Relaxed structures from a DFT study of a free-standing (111) film of 4 cation layers cut from monoclinic (P21/c) Hf0.5Zr0.5O2; Hf and Zr in alternate planes, bare

They can include metastable forms, forms that only their symmetry keeps from distorting, and reference structures, such as a clean host or a free molecule. Many lattices were held, and may come from another functional. Learned potentials proposed many of the starting structures, and made any amorphous part.

A film (8 Hf, 32 O and 8 Zr atoms), relaxed in r2SCAN+rVV10:
48
Lattice="7.2949 0 0 -3.1298 6.7151 0 0 0 24.7" pbc="T T F"
O -1.126 6.083 7.005
O -0.324 1.227 7.326
O 1.76 5.386 7.29
O 3.464 2.086 7.542
Zr 1.646 1.056 7.943
Zr 5.224 0.656 8.008
Hf -0.125 4.848 8.231
Hf 3.183 4.107 8.304
O 1.268 3.236 8.634
O 5.249 4.109 8.653
O 0.147 6.632 9.141
O 3.134 5.959 9.273
O 5.507 1.627 9.803
O 1.111 0.965 10.017
O 3.266 3.417 10.231
O -0.159 4.403 10.423
Zr 5.281 3.404 10.751
Zr 1.357 2.924 10.863
Hf 6.535 0.234 11.028
Hf -0.485 6.491 11.131
O -2.377 5.511 11.46
O 1.519 6.486 11.613
O -0.461 2.195 11.898
O 2.441 1.523 12.114
O 1.82 3.909 12.616
O 4.681 3.232 12.845
O -0.421 5.668 13.073
O 3.459 6.671 13.256
Zr 1.572 5.672 13.587
Zr -2.309 5.214 13.688
Hf 2.864 2.512 13.865
Hf 6.235 2.028 13.974
O 4.369 1.065 14.305
O 0.966 2.012 14.47
O 3.114 4.463 14.722
O -1.23 3.816 14.9
O -2.012 6.187 15.451
O 0.95 5.517 15.598
O 6.281 1.352 16.026
O 2.934 2.235 16.1
Zr 1.039 1.334 16.437
Zr 4.37 0.591 16.536
Hf 2.595 4.365 16.745
Hf -0.982 4.778 16.679
O 0.75 3.404 17.184
O 4.553 4.199 17.349
O 2.473 0.023 17.445
O 2.291 6.081 17.695
